Relaxed structures from a DFT study of perovskite SrTiO3 with 1 In for Ti and 1 Ta for Ti in 8 formula units; lowest arrangement found, stress-free

They can include metastable forms, forms that only their symmetry keeps from distorting, and reference structures, such as a clean host or a free molecule. Many lattices were held, and may come from another functional. Learned potentials proposed many of the starting structures, and made any amorphous part.

A crystal, started in the perovskite structure (InSr8TaTi6O24), loosely relaxed in PBEsol with the lattice free:
{"group": "C2", "cell": {"a": 11.154, "b": 11.117, "c": 7.864, "beta": 90.13}, "sites": [["In", "2b", 0, 0.2512, 0.5], ["O", "4c", 0.0077, 0.7537, 0.7509], ["O", "4c", 0.0413, 0.2574, 0.7614], ["O", "4c", 0.1239, 0.63, 0.4931], ["O", "4c", 0.1239, 0.8772, 0.4909], ["O", "4c", 0.1244, 0.1273, 0.0369], ["O", "4c", 0.1248, 0.3803, 0.0426], ["O", "4c", 0.1248, 0.6297, 0.0111], ["O", "4c", 0.1257, 0.8789, 0.0061], ["O", "4c", 0.1318, 0.3861, 0.4639], ["O", "4c", 0.1321, 0.1205, 0.452], ["O", "4c", 0.2263, 0.0193, 0.7485], ["O", "4c", 0.2278, 0.4891, 0.7597], ["Sr", "4c", 0.0004, 0.5038, 0.7431], ["Sr", "4c", 0.0023, 0.9945, 0.2522], ["Sr", "4c", 0.2382, 0.752, 0.2546], ["Sr", "4c", 0.2425, 0.7493, 0.746], ["Ta", "2a", 0, 0.251, 0], ["Ti", "2a", 0, 0.7451, 0], ["Ti", "2b", 0, 0.7487, 0.5], ["Ti", "4c", 0.2461, 0.0011, 0.5113], ["Ti", "4c", 0.2491, 0.9973, 0.0068]]}

A crystal, started in the perovskite structure (1 In, 24 O, 8 Sr, 1 Ta and 6 Ti atoms), relaxed in PBEsol with the lattice free:
40
Lattice="7.8645 0.005 -0.0136 0.005 7.8889 -0.0045 -0.0136 -0.0045 7.8671" pbc="T T T"
Sr 3.981 0.009 0.017
O 5.906 1.882 0.013
O 2.034 2.247 0.019
Sr 3.964 4.031 0.009
Sr 7.8 4.005 0.027
O 5.975 5.965 0.019
Sr 7.781 0.027 0.077
O 1.946 5.536 0.122
O 2.047 7.871 1.67
Ti 5.866 2.02 1.919
O 5.977 3.916 1.912
O 3.976 5.84 1.918
Ti 1.962 6.017 1.944
Ti 5.899 5.972 1.931
O 0.028 1.88 1.962
O 3.961 2.006 2.008
Ti 1.939 2.053 1.97
O 0.004 5.963 2.013
O 5.865 7.875 2.026
O 1.928 3.865 2.266
Sr 4.015 4.034 3.824
O 2.03 6.191 3.823
O 1.952 1.633 3.934
O 5.934 2.009 3.942
Sr 7.81 4.003 3.872
O 5.873 5.847 3.914
Sr 3.991 7.875 3.858
Sr 7.844 7.883 3.856
O 2.32 3.83 5.601
Ti 5.876 2.048 5.847
O 6.217 7.872 5.835
O 3.958 1.626 5.896
Ta 1.966 1.957 5.892
O 0.006 2.249 5.92
O 7.756 5.535 5.852
In 1.965 5.899 5.907
Ti 5.928 6.021 5.862
O 5.619 3.864 5.958
O 4.058 6.186 5.97
O 1.671 0.066 6.239

A crystal, started in the perovskite structure (1 In, 24 O, 8 Sr, 1 Ta and 6 Ti atoms), relaxed in r2SCAN+rVV10 with the lattice free:
40
Lattice="7.8758 0.0031 -0.0137 0.0031 7.8933 -0.0049 -0.0137 -0.0049 7.8776" pbc="T T T"
O 5.923 1.895 0.012
O 2.017 2.233 0.013
Sr 3.976 4.018 0.019
Sr 7.821 4.002 0.035
O 5.949 5.96 0.017
Sr 3.992 7.888 0.013
Sr 7.803 0.016 0.071
O 1.973 5.571 0.116
O 2.042 7.878 1.69
Ti 5.882 2.015 1.928
O 5.976 3.917 1.92
O 3.978 5.854 1.946
Ti 1.971 6.014 1.947
Ti 5.913 5.968 1.942
O 0.026 1.892 1.973
Ti 1.948 2.047 1.977
O 3.965 2.003 1.991
O 0 5.958 1.985
O 5.877 7.879 2.018
O 1.937 3.869 2.244
Sr 4.02 4.03 3.844
O 1.996 6.172 3.827
O 1.965 1.654 3.937
O 5.926 2.003 3.947
Sr 7.836 4.007 3.885
O 5.906 5.857 3.916
Sr 3.996 7.874 3.867
Sr 7.854 7.884 3.871
O 2.289 3.835 5.617
O 3.957 1.651 5.914
Ta 1.971 1.958 5.903
Ti 5.891 2.044 5.862
O 0.003 2.233 5.914
O 7.767 5.568 5.883
In 1.967 5.902 5.912
Ti 5.932 6.015 5.879
O 4.057 6.17 5.936
O 6.198 7.877 5.851
O 5.642 3.867 5.957
O 1.683 0.065 6.217

A crystal, started in the perovskite structure (InSr8TaTi6O24), relaxed in LDA with the lattice free:
{"group": "Cm", "cell": {"a": 11.054, "b": 11.0, "c": 7.787, "beta": 90.1}, "sites": [["In", "2a", 0.2515, 0.5, 0.7481], ["O", "2a", 0.2073, 0.5, 0.4869], ["O", "2a", 0.2429, 0, 0.4977], ["O", "2a", 0.2587, 0, 0.9992], ["O", "2a", 0.2933, 0.5, 0.0085], ["O", "4b", 0.0238, 0.2655, 0.4922], ["O", "4b", 0.1192, 0.3673, 0.7885], ["O", "4b", 0.1256, 0.3733, 0.2056], ["O", "4b", 0.1258, 0.1248, 0.2389], ["O", "4b", 0.1263, 0.1235, 0.7569], ["O", "4b", 0.3742, 0.124, 0.7406], ["O", "4b", 0.3752, 0.3731, 0.2881], ["O", "4b", 0.3761, 0.1245, 0.2561], ["O", "4b", 0.383, 0.3675, 0.7007], ["O", "4b", 0.4767, 0.2659, 0.9995], ["Sr", "2a", 0.0084, 0, 0.5057], ["Sr", "2a", 0.0131, 0, 0.0007], ["Sr", "2a", 0.4881, 0, 0.5087], ["Sr", "2a", 0.493, 0, 0.9971], ["Sr", "4b", 0.2493, 0.2449, 0.9984], ["Sr", "4b", 0.2508, 0.2452, 0.5071], ["Ta", "2a", 0.2504, 0.5, 0.2484], ["Ti", "2a", 0.2499, 0, 0.7535], ["Ti", "2a", 0.2503, 0, 0.2529], ["Ti", "4b", 0.001, 0.2512, 0.2577], ["Ti", "4b", 0.4991, 0.2508, 0.76]]}
